Relaxed crystal structures

Sr2ZnMoO6 (I4/m), relaxed in PBE:
{"group": "I4/m", "cell": {"a": 5.616, "c": 8.099}, "sites": [["Sr", "4d", 0, 0.5, 0.25], ["Zn", "2a", 0, 0, 0], ["Mo", "2b", 0, 0, 0.5], ["O", "4e", 0, 0, 0.2614], ["O", "8h", 0.2159, 0.3073, 0]]}

Sr2ZnWO6 (P21/c), relaxed in PBE:
{"group": "P2_1/n", "cell": {"a": 5.672, "b": 5.678, "c": 8.001, "beta": 90.06}, "sites": [["Sr", "4e", 0.9959, 0.5245, 0.2493], ["Zn", "2a", 0, 0, 0], ["W", "2d", 0, 0, 0.5], ["O", "4e", 0.0589, 0.9896, 0.2619], ["O", "4e", 0.7081, 0.7669, 0.0315], ["O", "4e", 0.7655, 0.2899, 0.0299]]}

SrZnSi2O6 (C2/c), relaxed in PBE:
{"group": "C2/c", "cell": {"a": 10.017, "b": 9.398, "c": 5.331, "beta": 105.41}, "sites": [["Sr", "4e", 0, 0.3027, 0.25], ["Zn", "4e", 0, 0.9037, 0.25], ["Si", "8f", 0.2821, 0.0903, 0.2105], ["O", "8f", 0.1142, 0.0821, 0.1335], ["O", "8f", 0.3547, 0.2415, 0.2955], ["O", "8f", 0.3443, 0.0156, 0.9769]]}

SrZnSiO4 (Cc), relaxed in PBE:
{"group": "Cc", "cell": {"a": 5.329, "b": 8.702, "c": 8.446, "beta": 89.93}, "sites": [["Sr", "4a", 0.893, 1.0002, 0.269], ["Zn", "4a", 0.8922, 0.3452, 0.0929], ["Si", "4a", 0.3891, 0.1831, 0.9933], ["O", "4a", 0.7615, 0.328, 0.3165], ["O", "4a", 0.0754, 0.5353, 0.0306], ["O", "4a", 0.1591, 0.1928, 0.1233], ["O", "4a", 0.5574, 0.3427, 1.001]]}

SrZnB2O5 (C2), relaxed in PBE:
{"group": "C2", "cell": {"a": 6.243, "b": 9.182, "c": 3.936, "beta": 98.29}, "sites": [["Sr", "2b", 0, 0.567, 0.5], ["Zn", "2a", 0, -0.0127, 0], ["B", "4c", 0.1791, 0.2737, 0.8714], ["O", "4c", 0.2284, 0.1291, 0.9181], ["O", "4c", 0.2989, 0.3633, 0.6953], ["O", "2a", 0, 0.3387, 0]]}

SrZnSi2O6 (I4/m), relaxed in PBE:
{"group": "I4/m", "cell": {"a": 7.272, "c": 10.004}, "sites": [["Sr", "4e", 0, 0, 0.273], ["Zn", "4d", 0, 0.5, 0.25], ["Si", "8h", 0.2849, 0.1441, 0], ["O", "8h", 0.0782, 0.2383, 0], ["O", "16i", 0.3896, 0.1971, 0.1377]]}

SrZnB2O5 (Ima2), relaxed in PBE:
{"group": "Ima2", "cell": {"a": 9.575, "b": 6.795, "c": 6.752}, "sites": [["Sr", "4a", 0, 0, 0], ["Zn", "4a", 0, 0, 0.5116], ["B", "4b", 0.25, 0.8886, 0.3065], ["B", "4b", 0.25, 0.2547, 0.1753], ["O", "4b", 0.25, 0.042, 0.1559], ["O", "8c", 0.1228, 0.8215, 0.3654], ["O", "8c", 0.1217, 0.3395, 0.1822]]}

SrZnSiO4 (P1), relaxed in PBE:
{"group": "P1", "cell": {"a": 5.273, "b": 5.156, "c": 8.467, "alpha": 87.65, "beta": 90.39, "gamma": 120.99}, "sites": [["Sr", "1a", 0, 0.04, 0.27], ["Sr", "1a", -0.0071, 0.0498, 0.7698], ["Zn", "1a", 0.3472, 0.7297, 0.0936], ["Zn", "1a", 0.6522, 0.431, 0.5937], ["Si", "1a", 0.6814, 0.4155, 0.9945], ["Si", "1a", 0.3005, 0.75, 0.4934], ["O", "1a", 0.1729, 0.6501, 0.3146], ["O", "1a", 0.7169, 0.1167, 0.0293], ["O", "1a", 0.4659, 0.4285, 0.1297], ["O", "1a", 0.0119, 0.7278, -0.0033], ["O", "1a", 0.5366, 0.4136, 0.8217], ["O", "1a", 0.6313, 0.7934, 0.5177], ["O", "1a", 0.0501, 0.5008, 0.6205], ["O", "1a", 0.3131, 0.0741, 0.5173]]}

SrLa2ZnO5 (I4/mcm), relaxed in PBE:
{"group": "I4/mcm", "cell": {"a": 6.879, "c": 11.518}, "sites": [["Sr", "4a", 0, 0, 0.25], ["La", "8h", 0.1746, 0.6746, 0], ["Zn", "4b", 0, 0.5, 0.25], ["O", "4c", 0, 0, 0], ["O", "16l", 0.3503, 0.8503, 0.136]]}

SrZnB2O5 (C2221), relaxed in PBE:
{"group": "C222_1", "cell": {"a": 6.067, "b": 9.203, "c": 8.075}, "sites": [["Sr", "4a", 0.0482, 0, 0], ["Zn", "4b", 0, 0.4311, 0.25], ["B", "8c", 0.1918, 0.7133, 0.1809], ["O", "8c", 0.2385, 0.5687, 0.1972], ["O", "8c", 0.3316, 0.8054, 0.098], ["O", "4b", 0, 0.7785, 0.25]]}

SrZnB2O5 (Pc), relaxed in PBE:
{"group": "Pn", "cell": {"a": 4.088, "b": 6.254, "c": 9.273, "beta": 83.99}, "sites": [["Sr", "2a", 0.615, 0.259, 0.14], ["Zn", "2a", -0.0414, 0.7445, 0.0551], ["B", "2a", 0.1373, -0.018, 0.311], ["B", "2a", 0.7735, 0.6457, 0.3658], ["O", "2a", 0.1004, 1, 0.1652], ["O", "2a", 0.6949, 0.6128, 0.2292], ["O", "2a", -0.0032, 0.8127, 0.3942], ["O", "2a", 0.3119, 0.1348, 0.3756], ["O", "2a", 0.6628, 0.5355, 0.4899]]}

SrZnSi2O6 (P1), relaxed in PBE:
{"group": "P1", "cell": {"a": 5.214, "b": 5.712, "c": 4.946, "alpha": 92.49, "beta": 97.54, "gamma": 109.02}, "sites": [["Sr", "1a", 0.35, 0.3, 0.33], ["Zn", "1a", 0.0824, 0.7706, 0.8811], ["Si", "1a", 0.8423, 0.1974, 0.7515], ["Si", "1a", 0.6737, 0.9011, 0.206], ["O", "1a", 0.4018, 0.6777, 0.0662], ["O", "1a", -0.1435, 0.4675, 0.6538], ["O", "1a", 0.6122, -0.0069, 0.5103], ["O", "1a", 0.1275, 0.1346, 0.7864], ["O", "1a", -0.0365, 0.856, 0.2296], ["O", "1a", 0.7049, 0.1588, 0.0404]]}
